Relaxed crystal structures

Ca3PdAu2Sn3 (P-62m), relaxed in r2SCAN+rVV10:
{"group": "P-62m", "cell": {"a": 7.559, "c": 4.146}, "sites": [["Ca", "3f", 0.4077, 0, 0], ["Pd", "1a", 0, 0, 0], ["Au", "2d", "1/3", "2/3", 0.5], ["Sn", "3g", 0.7519, 0, 0.5]]}

Ca3AuAl3Ge2 (P-62m), relaxed in r2SCAN+rVV10:
{"group": "P-62m", "cell": {"a": 6.973, "c": 4.369}, "sites": [["Ca", "3f", 0.427, 0, 0], ["Au", "1a", 0, 0, 0], ["Ge", "2d", "1/3", "2/3", 0.5], ["Al", "3g", 0.7627, 0, 0.5]]}

Na3AuGe5 (P-62m), relaxed in r2SCAN+rVV10:
{"group": "P-62m", "cell": {"a": 6.832, "c": 4.391}, "sites": [["Na", "3f", 0.4206, 0, 0], ["Au", "1a", 0, 0, 0], ["Ge", "2d", "1/3", "2/3", 0.5], ["Ge", "3g", 0.7412, 0, 0.5]]}

Li2Pd3AuH3 (P-62m), relaxed in r2SCAN+rVV10:
{"group": "P-62m", "cell": {"a": 5.71, "c": 3.624}, "sites": [["Pd", "3f", 0.4936, 0, 0], ["Au", "1a", 0, 0, 0], ["Li", "2d", "1/3", "2/3", 0.5], ["H", "3g", 0.4876, 0, 0.5]]}

PdAuSi (P-62m), relaxed in r2SCAN+rVV10:
{"group": "P-62m", "cell": {"a": 6.492, "c": 3.749}, "sites": [["Au", "3f", 0.4038, 0, 0], ["Si", "1a", 0, 0, 0], ["Si", "2d", "1/3", "2/3", 0.5], ["Pd", "3g", 0.7406, 0, 0.5]]}

PdAuAl (P-62m), relaxed in r2SCAN+rVV10:
{"group": "P-62m", "cell": {"a": 7.011, "c": 3.22}, "sites": [["Au", "3f", 0.3808, 0, 0], ["Al", "1a", 0, 0, 0], ["Al", "2d", "1/3", "2/3", 0.5], ["Pd", "3g", 0.7201, 0, 0.5]]}

Na3Zn2AuO3 (P-62m), relaxed in r2SCAN+rVV10:
{"group": "P-62m", "cell": {"a": 6.548, "c": 4.421}, "sites": [["Na", "3f", 0.4053, 0, 0], ["Au", "1a", 0, 0, 0], ["Zn", "2d", "1/3", "2/3", 0.5], ["O", "3g", 0.4938, 0, 0.5]]}

Zr6AuBi2 (P-62m), relaxed in r2SCAN+rVV10:
{"group": "P-62m", "cell": {"a": 7.886, "c": 3.817}, "sites": [["Zr", "3f", 0.4015, 0, 0], ["Au", "1a", 0, 0, 0], ["Bi", "2d", "1/3", "2/3", 0.5], ["Zr", "3g", 0.7505, 0, 0.5]]}

Y3Zr3AuBi2 (P-62m), relaxed in r2SCAN:
{"group": "P-62m", "cell": {"a": 8.037, "c": 4.213}, "sites": [["Y", "3f", 0.3973, 0, 0], ["Au", "1a", 0, 0, 0], ["Bi", "2d", "1/3", "2/3", 0.5], ["Zr", "3g", 0.7683, 0, 0.5]]}

Zr6AuAl2 (P-62m), relaxed in r2SCAN+rVV10:
{"group": "P-62m", "cell": {"a": 8.013, "c": 3.414}, "sites": [["Zr", "3f", 0.4006, 0, 0], ["Au", "1a", 0, 0, 0], ["Al", "2d", "1/3", "2/3", 0.5], ["Zr", "3g", 0.7271, 0, 0.5]]}

Zr6CoAu2 (P-62m), relaxed in r2SCAN:
{"group": "P-62m", "cell": {"a": 7.88, "c": 3.382}, "sites": [["Zr", "3f", 0.4015, 0, 0], ["Co", "1a", 0, 0, 0], ["Au", "2d", "1/3", "2/3", 0.5], ["Zr", "3g", 0.7599, 0, 0.5]]}

Zr6AuSn2 (P-62m), relaxed in r2SCAN+rVV10:
{"group": "P-62m", "cell": {"a": 7.911, "c": 3.693}, "sites": [["Zr", "3f", 0.4021, 0, 0], ["Au", "1a", 0, 0, 0], ["Sn", "2d", "1/3", "2/3", 0.5], ["Zr", "3g", 0.7416, 0, 0.5]]}

Zr6AuSn2 (P-62m), relaxed in PBEsol:
{"group": "P-62m", "cell": {"a": 7.871, "c": 3.649}, "sites": [["Zr", "3f", 0.4015, 0, 0], ["Au", "1a", 0, 0, 0], ["Sn", "2d", "1/3", "2/3", 0.5], ["Zr", "3g", 0.7397, 0, 0.5]]}
